Relaxed point defects in KCuPtSe5 (P21/m)

Each is one defect in a periodic cell, named by the atoms that it adds and removes. Nearby atoms may have rearranged, and its site needn't be the most stable one. Unless it was free, the lattice is the bulk crystal's, which may come from another functional.

Cu in place of one Se atom (Cu7K6Pt6Se29, charge +1), loosely relaxed in r2SCAN+rVV10:
48
Lattice="6.1344 7.2915 -0.0262 4.2515 0 8.6044 8.0172 -7.2915 -8.6568" pbc="T T T"
Cu 11.662 -1.825 -7.873
Se 12.811 -0.012 -6.784
Se 8.701 -1.811 -5.282
K 8.7 -5.324 -4.753
K 5.563 -1.76 -4.087
K 11.702 -1.717 -4.019
Se 11.657 1.8 -3.61
Se 7.609 -3.516 -2.088
Se 13.787 -0.036 -2.099
Se 13.85 -3.603 -1.994
Se 7.681 -0.079 -2.009
Se 7.748 3.717 -1.997
Se 11.426 -5.48 -1.565
Se 3.287 -1.845 -1.578
Se 9.298 -1.845 -1.584
Se 15.513 -1.757 -1.632
Se 11.047 1.812 -1.317
Se 5.009 1.842 -1.246
Cu 8.622 1.795 -0.96
Cu 14.232 1.92 -0.758
Cu 16.064 0.417 -0.41
Pt 12.245 0.009 -0.15
Pt 6.079 -3.642 -0.13
Pt 12.28 -3.646 -0.125
Pt 0.227 -0.005 -0.054
Pt 6.154 -0.001 -0.087
Pt 6.206 3.642 -0.082
Cu 3.729 -1.831 0.72
Cu 9.74 -1.849 0.732
Se 7.301 -1.852 1.047
Se 13.446 -1.823 1.006
Se 7.431 5.446 1.061
Se 9.067 1.796 1.343
Se 2.981 1.816 1.377
Se 15.199 1.838 1.37
Se 10.703 0.047 1.75
Se 10.738 -3.725 1.751
Se 4.612 0.064 1.844
Se 10.718 3.539 1.786
Se 4.609 3.576 1.797
Se 6.772 -1.876 3.348
Se 6.806 5.591 3.359
K 6.688 1.809 3.826
K 12.836 1.774 3.792
K 9.852 5.283 4.603
Se 9.742 1.82 5.043
Se 5.934 -0.053 6.603
Cu 6.851 1.834 7.664

Cu in place of one Se atom (Cu7K6Pt6Se29, charge -1), loosely relaxed in r2SCAN+rVV10:
48
Lattice="6.1344 7.2915 -0.0262 4.2515 0 8.6044 8.0172 -7.2915 -8.6568" pbc="T T T"
Pt 14.097 0.009 -8.643
Cu 11.62 -1.814 -7.798
Se 12.592 0.04 -6.699
Se 8.692 -1.852 -5.188
K 8.69 -5.549 -4.875
K 5.523 -1.427 -4.025
K 11.736 -1.947 -3.944
Se 11.596 -5.482 -3.443
Se 12.082 2.596 -3.401
Cu 7.516 -3.498 -2.04
Se 7.756 -0.151 -1.99
Se 13.898 0.044 -1.995
Se 13.832 -3.567 -1.912
Se 7.717 3.712 -1.93
Se 9.297 -2.011 -1.754
Se 3.205 -1.799 -1.455
Se 15.469 -1.781 -1.527
Se 11.129 1.852 -1.26
Se 5.007 1.766 -1.218
Se 10.991 -5.434 -1.137
Cu 8.703 1.781 -0.996
Cu 14.366 1.938 -0.61
Pt 6.18 -0.124 -0.115
Pt 12.298 0.015 -0.128
Pt 12.259 -3.637 -0.019
Pt 6.15 3.605 -0.036
Pt 12.312 3.463 0.102
Cu 9.86 -1.927 0.543
Cu 3.627 -1.892 0.847
Se 7.382 -1.966 1.029
Se 13.443 -1.793 1.091
Se 7.294 5.46 1.128
Se 8.995 1.73 1.343
Se 2.988 1.734 1.392
Se 15.216 1.829 1.527
Se 10.668 0.007 1.701
Se 4.672 -0.01 1.844
Se 4.556 3.54 1.828
Se 10.731 -3.695 1.919
Se 10.493 3.515 2.006
Se 6.798 -1.821 3.357
Se 6.797 5.427 3.447
K 12.865 1.914 3.848
K 6.688 1.845 3.878
K 9.834 5.474 4.667
Se 9.752 1.98 5.071
Se 5.759 -0.07 6.733
Cu 6.813 1.811 7.677

Cu in place of one Se atom (Cu7K6Pt6Se29, charge -3), loosely relaxed in r2SCAN+rVV10:
48
Lattice="6.1344 7.2915 -0.0262 4.2515 0 8.6044 8.0172 -7.2915 -8.6568" pbc="T T T"
Cu 11.598 -1.869 -7.797
Se 12.517 0.093 -6.951
K 8.369 -5.656 -5.025
Se 8.691 -1.475 -4.989
K 5.606 -1.894 -3.923
K 11.722 -1.793 -3.941
Se 11.639 1.888 -3.497
Se 10.933 -5.296 -3.444
Se 7.743 -3.582 -1.855
Se 13.579 -3.597 -1.894
Se 7.674 -0.057 -1.902
Se 13.921 -0.034 -1.855
Se 7.707 3.704 -1.899
Cu 9.369 -5.426 -1.596
Se 3.322 -1.977 -1.488
Se 15.535 -1.76 -1.497
Cu 11.951 -5.492 -1.414
Se 9.327 -1.8 -1.435
Se 4.887 1.801 -1.24
Se 11.128 1.837 -1.182
Cu 8.654 1.809 -0.866
Pt 6.163 -3.63 0.027
Pt 6.075 0.004 -0.019
Pt 12.325 0.07 0.021
Pt 6.111 3.559 -0.005
Pt 12.405 -3.539 0.176
Pt 6.349 7.206 0.184
Cu 3.576 -1.878 0.827
Se 15.206 1.787 0.814
Cu 9.766 -1.771 0.867
Se 7.289 -1.776 1.185
Se 13.485 -1.672 1.293
Se 2.781 1.796 1.346
Se 7.313 5.273 1.284
Se 9.043 1.839 1.438
Se 10.594 -3.772 1.742
Se 4.449 0.065 1.84
Se 10.723 0.094 1.919
Se 4.49 3.516 1.861
Se 10.696 3.576 1.892
Se 6.794 -1.792 3.511
Se 6.797 5.17 3.619
K 12.918 1.927 3.738
K 6.48 1.778 4.01
K 9.78 5.602 4.721
Se 9.695 1.746 5.056
Se 5.581 -0.003 6.717
Cu 6.688 1.844 7.659

Cu in place of one Se atom (Cu7K6Pt6Se29, charge -2, atomic moments summing to 0.7 μB), loosely relaxed in r2SCAN+rVV10:
48
Lattice="6.1344 7.2915 -0.0262 4.2515 0 8.6044 8.0172 -7.2915 -8.6568" pbc="T T T"
Cu 11.605 -1.879 -7.816
Se 12.511 0.1 -6.99
Se 8.673 -1.637 -5.085
K 8.355 -5.678 -4.997
K 5.579 -1.861 -3.925
K 11.706 -1.732 -3.931
Se 11.607 1.878 -3.503
Se 10.913 -5.132 -3.427
Se 7.677 -3.574 -1.888
Se 13.717 -3.587 -1.94
Se 7.654 -0.054 -1.905
Se 13.901 -0.017 -1.873
Se 7.697 3.718 -1.864
Cu 9.315 -5.371 -1.61
Cu 11.891 -5.563 -1.483
Se 9.287 -1.811 -1.464
Se 15.484 -1.784 -1.523
Se 3.288 -1.93 -1.441
Se 4.909 1.827 -1.19
Se 11.096 1.822 -1.187
Cu 8.63 1.807 -0.851
Pt 6.086 0.012 -0.001
Pt 12.3 0.035 -0.007
Pt 6.109 3.605 0.031
Pt 12.258 3.651 -0.014
Pt 12.502 -3.746 0.162
Pt 0.263 0.028 0.218
Cu 9.729 -1.815 0.849
Se 15.227 1.823 0.803
Cu 9.702 5.433 0.859
Se 7.277 -1.805 1.176
Se 13.46 -1.749 1.208
Se 7.309 5.342 1.288
Se 2.819 1.802 1.427
Se 9.039 1.809 1.45
Se 10.643 -3.789 1.708
Se 4.494 0.068 1.883
Se 10.705 0.053 1.89
Se 4.504 3.547 1.909
Se 10.684 3.56 1.894
Se 6.791 -1.831 3.5
Se 6.799 5.28 3.616
K 12.893 1.856 3.73
K 6.537 1.812 3.988
K 9.819 5.565 4.739
Se 9.702 1.805 5.1
Se 5.721 -0.018 6.743
Cu 6.714 1.86 7.753

Pt in place of one K atom (Cu6K5Pt7Se30, charge +1), loosely relaxed in r2SCAN+rVV10:
48
Lattice="6.1344 7.2915 -0.0262 4.2515 0 8.6044 8.0172 -7.2915 -8.6568" pbc="T T T"
Cu 11.547 -1.882 -7.605
Se 12.531 0.148 -7.001
Se 8.604 -1.736 -5.05
Pt 13.708 0.668 -4.854
K 11.656 -2.039 -3.863
K 5.593 -1.755 -3.896
Se 9.609 -5.962 -3.788
Se 11.876 1.949 -3.788
Se 7.793 -3.518 -1.907
Se 7.714 -0.014 -1.881
Se 7.739 3.765 -1.883
Se 13.975 -3.541 -1.813
Se 13.894 -0.128 -1.7
Se 11.549 -5.347 -1.479
Cu 9.176 -5.506 -1.438
Se 3.269 -1.792 -1.449
Se 9.361 -1.742 -1.443
Se 15.6 -1.814 -1.347
Se 11.303 1.817 -1.315
Se 5.026 1.873 -1.097
Cu 8.893 1.869 -1.07
Pt 6.225 -3.63 -0.041
Pt 12.328 -3.578 0.019
Pt 6.164 0.017 0.031
Pt 6.184 3.71 0.038
Pt 12.303 -0.025 0.067
Cu 3.641 -1.77 0.875
Cu 9.767 -1.746 0.859
Se 15.176 1.932 0.978
Se 7.345 5.579 1.112
Se 7.331 -1.811 1.171
Se 13.419 -1.804 1.289
Se 9.083 1.884 1.282
Se 2.978 1.833 1.597
Se 10.657 -3.72 1.755
Se 10.734 3.598 1.791
Se 10.651 0.14 1.917
Se 4.609 0.08 1.951
Se 4.641 3.591 1.966
Se 6.778 5.818 3.448
Se 6.812 -1.887 3.476
K 12.919 1.816 3.768
K 6.802 1.662 3.861
K 9.837 5.519 4.739
Se 9.786 1.918 5.195
Se 5.954 0.003 6.716
Cu 6.887 1.839 7.877
Pt 4.352 0.097 8.558

Pt in place of one K atom (Cu6K5Pt7Se30, charge +3), loosely relaxed in r2SCAN+rVV10:
48
Lattice="6.1344 7.2915 -0.0262 4.2515 0 8.6044 8.0172 -7.2915 -8.6568" pbc="T T T"
Cu 11.821 -1.809 -7.835
Se 12.667 0.172 -6.717
Se 8.662 -1.752 -5.314
Pt 14.453 0.788 -4.959
Se 10.418 -5.76 -3.949
K 11.595 -2.073 -3.929
K 5.621 -1.717 -3.916
Se 12.344 1.519 -3.533
Se 14.004 -3.499 -1.96
Se 13.663 -0.098 -2.05
Se 7.774 -3.592 -1.866
Se 7.651 -0.033 -1.881
Se 7.601 3.771 -1.898
Se 9.319 -1.768 -1.499
Se 15.674 -1.837 -1.531
Se 3.096 -1.712 -1.54
Se 10.931 -5.471 -1.302
Se 11.159 1.913 -1.273
Se 4.915 1.857 -1.063
Cu 8.745 1.895 -1.031
Cu 14.626 1.647 -0.685
Pt 12.349 -3.616 -0.169
Pt 12.182 -7.231 -0.079
Pt 6.165 -3.584 -0.035
Pt 6.102 -0.003 0.027
Pt 12.318 0.105 -0.037
Pt 6.098 3.71 0.058
Cu 3.673 -1.786 0.728
Cu 9.89 -1.781 0.771
Se 13.526 -1.762 1.037
Se 7.335 5.567 1.076
Se 7.351 -1.799 1.154
Se 9.094 1.859 1.307
Se 15.294 1.994 1.544
Se 2.933 1.853 1.639
Se 10.935 -3.629 1.836
Se 10.702 3.614 1.813
Se 4.567 0.054 1.936
Se 10.752 0.141 1.854
Se 4.609 3.583 2.003
Se 6.835 -1.879 3.452
Se 6.878 5.765 3.453
K 6.767 1.6 3.829
K 12.893 1.868 3.938
K 9.895 5.435 4.653
Se 9.691 1.91 5.236
Se 5.716 0.065 6.701
Cu 6.645 1.882 7.952

Pt in place of one K atom (Cu6K5Pt7Se30, charge -1), loosely relaxed in r2SCAN+rVV10:
48
Lattice="6.1344 7.2915 -0.0262 4.2515 0 8.6044 8.0172 -7.2915 -8.6568" pbc="T T T"
Cu 11.678 -1.852 -7.804
Se 12.699 0.014 -6.755
Se 8.726 -1.614 -5.307
K 5.702 -1.831 -3.918
K 11.739 -1.776 -3.942
Se 10.597 -5.419 -3.652
Se 11.743 1.892 -3.704
Pt 7.996 -5.391 -3.56
Se 13.848 -3.631 -2.006
Se 14.04 -0.027 -1.991
Se 7.65 3.7 -2.011
Se 7.78 -0.069 -1.898
Se 7.927 -3.565 -1.841
Se 3.121 -1.796 -1.602
Se 15.638 -2.078 -1.535
Se 9.577 -1.605 -1.378
Se 11.21 1.892 -1.316
Se 10.962 -5.452 -1.211
Se 4.942 1.747 -1.207
Cu 8.795 1.883 -1.064
Cu 14.694 1.797 -0.585
Pt 6.191 -3.626 -0.064
Pt 12.252 -3.613 -0.142
Pt 12.356 0.082 -0.149
Pt 6.141 3.586 -0.08
Pt 6.16 -0.035 -0.034
Cu 3.589 -1.824 0.695
Cu 9.816 -1.828 0.961
Se 13.495 -1.784 0.985
Se 7.283 5.434 1.048
Se 7.378 -1.826 1.14
Se 9.086 1.809 1.292
Se 2.895 1.783 1.467
Se 15.351 1.825 1.625
Se 4.534 0.018 1.823
Se 10.809 0.14 1.834
Se 10.657 3.608 1.755
Se 10.892 -3.703 1.897
Se 4.603 3.498 1.871
Se 6.78 5.28 3.346
Se 6.834 -1.854 3.456
K 6.69 1.718 3.789
K 12.814 1.91 3.822
K 9.772 5.502 4.584
Se 9.708 1.747 5.08
Se 5.733 -0.034 6.625
Cu 6.716 1.777 7.773
Pt 10.318 7.255 8.49

Pt in place of one K atom (Cu6K5Pt7Se30, charge -3), loosely relaxed in r2SCAN+rVV10:
48
Lattice="6.1344 7.2915 -0.0262 4.2515 0 8.6044 8.0172 -7.2915 -8.6568" pbc="T T T"
Pt 14.031 -0.037 -8.575
Cu 11.596 -1.833 -7.761
Se 12.519 0.033 -6.66
Pt 9.448 -5.467 -5.178
Se 8.686 -1.487 -5.22
Se 7.315 -5.42 -4.009
K 11.63 -2.083 -3.893
K 5.649 -1.757 -3.898
Se 11.326 -5.595 -3.563
Se 13.883 0.034 -2.102
Se 7.771 -3.608 -2.015
Se 13.809 -3.603 -1.893
Se 7.577 3.691 -1.892
Se 7.672 -0.03 -1.845
Se 15.557 -1.965 -1.48
Se 3.083 -1.848 -1.489
Se 11.11 1.9 -1.489
Se 9.432 -1.605 -1.407
Se 11.051 -5.453 -1.073
Se 4.829 1.755 -1.109
Cu 8.79 1.873 -1.005
Cu 14.707 1.828 -0.734
Pt 12.296 0.154 -0.191
Pt 6.126 -3.653 -0.139
Pt 12.222 -3.58 0.009
Pt 6.05 -0.054 0.016
Pt 6.041 3.588 0.019
Cu 3.537 -1.839 0.806
Cu 9.694 -1.741 0.922
Se 13.408 -1.665 1.045
Se 7.278 -1.873 1.121
Se 7.229 5.392 1.181
Se 8.989 1.847 1.377
Se 2.675 1.796 1.553
Se 15.183 1.856 1.551
Se 10.722 0.191 1.786
Se 10.658 3.555 1.761
Se 10.675 -3.613 1.895
Se 4.475 0.001 1.912
Se 4.488 3.537 1.932
Se 6.828 -1.929 3.483
Se 6.72 5.269 3.49
K 6.553 1.737 3.868
K 12.766 1.891 3.953
K 9.75 5.43 4.623
Se 9.551 1.779 5.148
Se 5.594 -0.065 6.709
Cu 6.571 1.748 7.826

Pt in place of one K atom (Cu6K5Pt7Se30, charge +2, atomic moments summing to 0.8 μB), loosely relaxed in r2SCAN+rVV10:
48
Lattice="6.1344 7.2915 -0.0262 4.2515 0 8.6044 8.0172 -7.2915 -8.6568" pbc="T T T"
Cu 11.566 -1.901 -7.617
Se 12.548 0.153 -7.017
Se 8.604 -1.782 -5.057
Pt 13.725 0.632 -4.845
K 5.571 -1.745 -3.907
Se 9.525 -5.774 -3.787
K 11.645 -2.099 -3.846
Se 11.89 1.916 -3.787
Se 7.787 -3.475 -1.905
Se 7.691 -0.012 -1.874
Se 7.713 3.752 -1.883
Se 13.993 -3.546 -1.831
Se 13.891 -0.118 -1.701
Se 11.55 -5.344 -1.482
Cu 9.157 -5.464 -1.435
Se 3.252 -1.81 -1.444
Se 15.602 -1.795 -1.371
Se 9.373 -1.711 -1.446
Se 11.306 1.808 -1.325
Se 5.013 1.87 -1.076
Cu 8.894 1.868 -1.069
Pt 6.234 -3.643 -0.04
Pt 12.351 -3.568 0.005
Pt 6.156 0.014 0.047
Pt 6.179 3.708 0.048
Pt 12.299 -0.033 0.063
Cu 3.659 -1.756 0.867
Cu 9.781 -1.741 0.852
Se 15.171 1.944 0.974
Se 7.349 5.579 1.116
Se 7.341 -1.815 1.169
Se 13.433 -1.796 1.289
Se 9.106 1.894 1.281
Se 2.971 1.831 1.614
Se 10.675 -3.723 1.734
Se 10.752 3.608 1.798
Se 10.661 0.14 1.919
Se 4.611 0.085 1.975
Se 4.648 3.576 1.983
Se 6.754 5.775 3.445
Se 6.799 -1.897 3.462
K 12.92 1.811 3.776
K 6.822 1.668 3.866
K 9.841 5.47 4.714
Se 9.795 1.904 5.225
Se 5.955 -0.008 6.706
Cu 6.863 1.83 7.893
Pt 4.361 0.096 8.55

Pt in place of one K atom (Cu6K5Pt7Se30, charge -2, atomic moments summing to 0.7 μB), relaxed in r2SCAN+rVV10:
48
Lattice="6.1344 7.2915 -0.0262 4.2515 0 8.6044 8.0172 -7.2915 -8.6568" pbc="T T T"
Cu 11.752 -1.818 -7.76
Se 12.726 0.032 -6.619
Se 8.709 -1.458 -5.27
Se 10.089 -5.357 -4.235
K 5.701 -1.894 -3.875
K 11.703 -1.874 -3.94
Pt 7.699 -5.355 -3.702
Se 11.458 1.883 -3.626
Se 14.025 0.078 -1.995
Se 7.648 3.7 -2.031
Se 7.906 -3.636 -1.85
Se 13.914 -3.554 -1.936
Se 7.823 -0.11 -1.915
Se 3.1 -1.793 -1.604
Se 15.688 -1.973 -1.495
Se 9.606 -1.644 -1.363
Se 4.978 1.711 -1.252
Se 11.328 -5.473 -1.242
Se 11.121 1.886 -1.229
Cu 8.681 1.866 -0.961
Cu 8.921 -5.472 -0.722
Pt 6.171 -3.634 -0.059
Pt 6.191 -0.066 -0.059
Pt 12.355 0.102 -0.137
Pt 6.156 3.541 -0.083
Pt 12.385 -3.602 -0.003
Pt 6.131 7.22 0.084
Cu 3.584 -1.84 0.687
Cu 9.865 -1.848 0.974
Se 13.554 -1.7 1.041
Se 7.399 -1.853 1.138
Se 7.3 5.342 1.117
Se 2.894 1.765 1.355
Se 9.044 1.81 1.374
Se 15.408 1.845 1.557
Se 4.54 0.014 1.775
Se 10.642 3.607 1.78
Se 10.817 0.135 1.866
Se 4.599 3.455 1.85
Se 10.945 -3.705 1.955
Se 6.77 5.122 3.416
Se 6.846 -1.834 3.463
K 12.771 1.974 3.741
K 6.66 1.682 3.859
K 9.741 5.621 4.563
Se 9.726 1.693 5.032
Se 5.644 -0.01 6.703
Cu 6.816 1.791 7.656

Pt in place of one Cu atom (Cu5K6Pt7Se30, charge +1), loosely relaxed in r2SCAN+rVV10:
48
Lattice="6.1344 7.2915 -0.0262 4.2515 0 8.6044 8.0172 -7.2915 -8.6568" pbc="T T T"
Pt 14.127 -0.007 -8.646
Cu 11.63 -1.842 -7.731
Se 12.675 -0.005 -6.678
Se 8.63 -1.727 -5.114
K 8.624 -5.561 -4.751
K 5.448 -1.722 -4.01
K 11.711 -1.831 -3.942
Se 11.655 1.888 -3.512
Se 11.553 -5.374 -3.41
Se 7.555 -3.543 -2.114
Se 7.634 -0.096 -2
Se 7.634 3.708 -1.971
Se 13.8 -3.514 -1.863
Se 13.831 -0.004 -1.813
Se 3.137 -1.819 -1.554
Se 9.312 -1.791 -1.597
Se 15.468 -1.77 -1.434
Se 4.922 1.803 -1.196
Se 10.997 1.754 -1.239
Se 11.069 -5.387 -1.089
Cu 8.533 1.793 -0.878
Pt 8.504 -5.164 -0.667
Pt 6.12 -0.036 -0.07
Pt 12.247 3.586 -0.114
Pt 12.179 -0.062 -0.038
Pt 6.111 3.628 -0.045
Pt 12.291 -3.616 0.072
Cu 3.739 -1.863 0.696
Cu 9.854 -1.855 0.687
Se 7.331 -1.866 1.052
Se 7.329 5.435 1.099
Se 13.443 -1.78 1.198
Se 2.936 1.776 1.442
Se 9.018 1.815 1.414
Se 15.263 1.732 1.548
Se 10.725 3.544 1.813
Se 4.583 0.026 1.858
Se 10.638 0.059 1.872
Se 4.577 3.526 1.878
Se 10.725 -3.691 1.957
Se 6.726 -1.92 3.334
Se 6.804 5.398 3.412
K 6.652 1.823 3.921
K 12.814 1.807 3.886
K 9.787 5.503 4.679
Se 9.716 1.799 5.108
Se 5.735 -0.043 6.704
Cu 6.735 1.833 7.734

Pt in place of one Cu atom (Cu5K6Pt7Se30, charge +3), loosely relaxed in r2SCAN+rVV10:
48
Lattice="6.1344 7.2915 -0.0262 4.2515 0 8.6044 8.0172 -7.2915 -8.6568" pbc="T T T"
Pt 14.074 -0.065 -8.622
Cu 11.712 -1.875 -7.768
Se 12.643 -0.016 -6.642
Se 8.529 -1.916 -5.23
K 8.692 -5.663 -4.799
K 11.657 -1.848 -3.997
K 5.402 -1.628 -3.985
Se 11.766 1.841 -3.542
Se 11.537 -5.35 -3.344
Se 7.614 -3.517 -2.208
Se 7.634 -0.076 -2.028
Se 13.761 -3.442 -1.904
Se 7.635 3.729 -1.947
Se 13.954 0.108 -1.765
Se 9.322 -1.787 -1.632
Se 3.13 -1.796 -1.515
Se 15.516 -1.765 -1.446
Se 11.064 1.761 -1.283
Se 4.92 1.834 -1.205
Se 11.066 -5.438 -1.061
Cu 8.55 1.8 -0.907
Pt 8.64 -5.068 -0.643
Pt 6.219 -3.712 -0.152
Pt 6.129 -0.013 -0.093
Pt 12.257 -0.04 -0.079
Pt 12.234 -3.579 0.033
Pt 6.098 3.646 -0.031
Cu 3.729 -1.874 0.737
Cu 9.908 -1.925 0.653
Se 7.374 -1.843 1.003
Se 13.487 -1.801 1.145
Se 7.326 5.427 1.135
Se 2.946 1.763 1.413
Se 9.099 1.818 1.364
Se 15.273 1.751 1.626
Se 4.599 0.024 1.833
Se 10.693 0.051 1.797
Se 10.832 3.532 1.754
Se 4.579 3.492 1.906
Se 10.79 -3.658 2.046
Se 6.744 -1.908 3.267
Se 6.776 5.379 3.431
K 6.704 1.781 3.886
K 12.847 1.872 3.927
K 9.813 5.452 4.631
Se 9.752 1.831 5.113
Se 5.72 -0.042 6.75
Cu 6.712 1.899 7.698

Pt in place of one Cu atom (Cu5K6Pt7Se30, charge -1), loosely relaxed in r2SCAN+rVV10:
48
Lattice="6.1344 7.2915 -0.0262 4.2515 0 8.6044 8.0172 -7.2915 -8.6568" pbc="T T T"
Pt 14.171 -0.002 -8.637
Cu 11.662 -1.765 -7.819
Se 12.682 0.061 -6.695
Se 8.719 -1.681 -5.172
K 8.634 -5.473 -4.682
K 5.565 -1.799 -3.972
K 11.732 -1.846 -3.981
Se 11.586 1.833 -3.587
Se 11.697 -5.475 -3.535
Se 13.794 -3.59 -1.951
Se 7.654 -3.547 -1.982
Se 13.795 -0.096 -2
Se 7.687 -0.059 -1.948
Se 7.707 3.73 -1.935
Se 3.2 -1.798 -1.479
Se 9.326 -1.809 -1.513
Se 15.453 -1.828 -1.534
Se 11.066 1.82 -1.271
Se 11.057 -5.465 -1.167
Se 4.947 1.827 -1.214
Cu 8.659 1.826 -0.938
Pt 14.675 1.834 -0.732
Pt 12.235 0 -0.093
Pt 12.225 3.651 -0.105
Pt 12.285 -3.639 -0.003
Pt 6.129 0.005 -0.045
Pt 6.138 3.638 -0.042
Cu 9.78 -1.875 0.8
Cu 3.628 -1.831 0.833
Se 7.305 -1.838 1.093
Se 13.463 -1.772 1.11
Se 7.33 5.436 1.149
Se 2.928 1.815 1.419
Se 9.043 1.809 1.383
Se 15.258 1.817 1.51
Se 10.682 0.064 1.818
Se 4.562 3.582 1.839
Se 10.688 3.556 1.817
Se 10.789 -3.694 1.934
Se 4.577 0.065 1.865
Se 6.784 -1.849 3.407
Se 6.855 5.361 3.474
K 6.703 1.83 3.848
K 12.799 1.824 3.823
K 9.847 5.489 4.682
Se 9.728 1.813 5.079
Se 5.764 -0.045 6.684
Cu 6.738 1.821 7.73

Pt in place of one Cu atom (Cu5K6Pt7Se30, charge -3), loosely relaxed in r2SCAN+rVV10:
48
Lattice="6.1344 7.2915 -0.0262 4.2515 0 8.6044 8.0172 -7.2915 -8.6568" pbc="T T T"
Pt 14.106 -0.051 -8.503
Cu 11.743 -1.714 -7.902
Se 12.703 0.036 -6.533
Se 8.766 -1.698 -5.236
K 8.72 -5.438 -4.55
K 11.73 -1.661 -3.981
K 5.625 -1.828 -3.894
Se 11.951 -5.024 -3.808
Se 11.499 1.864 -3.667
Se 13.384 -3.766 -2.179
Se 13.862 -0.097 -1.976
Se 7.74 3.7 -1.991
Se 7.667 -3.631 -1.924
Se 7.746 -0.082 -1.923
Se 3.146 -1.739 -1.557
Se 15.585 -1.73 -1.604
Se 9.434 -1.774 -1.491
Se 4.901 1.802 -1.262
Se 11.094 1.805 -1.256
Se 10.905 -5.567 -0.964
Cu 8.717 1.837 -0.96
Pt 14.63 1.827 -0.467
Pt 6.132 -0.007 -0.058
Pt 12.248 -0.043 -0.111
Pt 6.128 3.623 -0.12
Pt 12.238 3.634 -0.062
Pt 12.151 -3.708 0.001
Cu 3.644 -1.808 0.725
Cu 9.856 -1.91 0.805
Se 13.512 -1.851 1.011
Se 7.342 -1.824 1.111
Se 7.34 5.387 1.133
Se 9.051 1.746 1.392
Se 2.881 1.896 1.367
Se 4.536 0.07 1.813
Se 10.721 0.054 1.839
Se 15.247 1.818 1.773
Se 4.589 3.599 1.775
Se 10.64 3.605 1.811
Se 10.806 -3.679 2.06
Se 6.852 -1.8 3.439
Se 6.897 5.248 3.487
K 6.79 1.74 3.728
K 12.746 1.84 3.824
K 9.872 5.444 4.659
Se 9.717 1.751 5.034
Se 5.596 -0.04 6.721
Cu 6.542 1.875 7.737

Pt in place of one Cu atom (Cu5K6Pt7Se30, charge +2, atomic moments summing to 0.8 μB), loosely relaxed in r2SCAN+rVV10:
48
Lattice="6.1344 7.2915 -0.0262 4.2515 0 8.6044 8.0172 -7.2915 -8.6568" pbc="T T T"
Pt 14.097 -0.04 -8.625
Cu 11.695 -1.856 -7.778
Se 12.648 -0.007 -6.658
Se 8.586 -1.823 -5.19
K 8.669 -5.64 -4.789
K 11.696 -1.835 -3.967
K 5.433 -1.66 -4.002
Se 11.731 1.872 -3.54
Se 11.526 -5.364 -3.363
Se 7.62 -3.52 -2.179
Se 7.65 -0.079 -2.023
Se 7.642 3.718 -1.957
Se 13.79 -3.492 -1.894
Se 13.901 0.043 -1.821
Se 9.333 -1.784 -1.61
Se 3.132 -1.804 -1.529
Se 15.495 -1.778 -1.459
Se 11.053 1.761 -1.275
Se 4.933 1.817 -1.207
Se 11.068 -5.411 -1.063
Cu 8.56 1.797 -0.903
Pt 8.611 -5.105 -0.656
Pt 6.202 -3.713 -0.138
Pt 6.132 -0.032 -0.096
Pt 12.239 -0.04 -0.069
Pt 12.259 -3.577 0.039
Pt 6.109 3.636 -0.038
Cu 3.725 -1.863 0.725
Cu 9.911 -1.896 0.673
Se 7.375 -1.851 1.019
Se 7.329 5.43 1.118
Se 13.48 -1.785 1.153
Se 2.949 1.774 1.42
Se 9.082 1.822 1.377
Se 15.28 1.766 1.602
Se 4.601 0.029 1.833
Se 10.685 0.065 1.828
Se 10.803 3.544 1.761
Se 4.581 3.513 1.891
Se 10.792 -3.67 2.024
Se 6.747 -1.913 3.291
Se 6.795 5.382 3.422
K 6.678 1.795 3.897
K 12.836 1.836 3.899
K 9.81 5.46 4.641
Se 9.737 1.818 5.101
Se 5.722 -0.048 6.728
Cu 6.735 1.855 7.706

Pt in place of one Cu atom (Cu5K6Pt7Se30, charge -2, atomic moments summing to 0.7 μB), relaxed in r2SCAN+rVV10:
48
Lattice="6.1344 7.2915 -0.0262 4.2515 0 8.6044 8.0172 -7.2915 -8.6568" pbc="T T T"
Pt 14.119 0.001 -8.599
Cu 11.754 -1.741 -7.898
Se 12.693 0.055 -6.617
Se 8.735 -1.672 -5.199
K 8.716 -5.457 -4.608
K 11.73 -1.72 -3.985
K 5.592 -1.816 -3.921
Se 11.916 -5.313 -3.638
Se 11.578 1.86 -3.639
Se 13.563 -3.663 -2.084
Se 13.842 -0.096 -1.983
Se 7.676 -3.57 -1.943
Se 7.707 -0.071 -1.921
Se 7.713 3.708 -1.95
Se 15.472 -1.837 -1.583
Se 3.142 -1.754 -1.541
Se 9.369 -1.806 -1.49
Se 11.104 1.816 -1.26
Se 4.904 1.803 -1.232
Se 10.954 -5.473 -1.034
Cu 8.705 1.822 -0.964
Pt 14.657 1.826 -0.574
Pt 12.266 -0.015 -0.092
Pt 6.116 3.629 -0.081
Pt 12.251 3.643 -0.068
Pt 12.222 -3.655 0.021
Pt 6.118 -0.004 -0.038
Cu 3.638 -1.809 0.747
Cu 9.847 -1.89 0.807
Se 7.325 -1.822 1.12
Se 13.51 -1.805 1.065
Se 7.32 5.426 1.106
Se 2.895 1.843 1.38
Se 9.066 1.781 1.37
Se 15.26 1.821 1.667
Se 4.54 0.067 1.844
Se 10.728 0.059 1.836
Se 4.569 3.58 1.821
Se 10.658 3.592 1.799
Se 10.811 -3.683 2.028
Se 6.813 -1.814 3.44
Se 6.86 5.321 3.455
K 6.769 1.764 3.748
K 12.775 1.857 3.858
K 9.837 5.37 4.66
Se 9.717 1.748 5.065
Se 5.606 -0.02 6.622
Cu 6.568 1.84 7.745
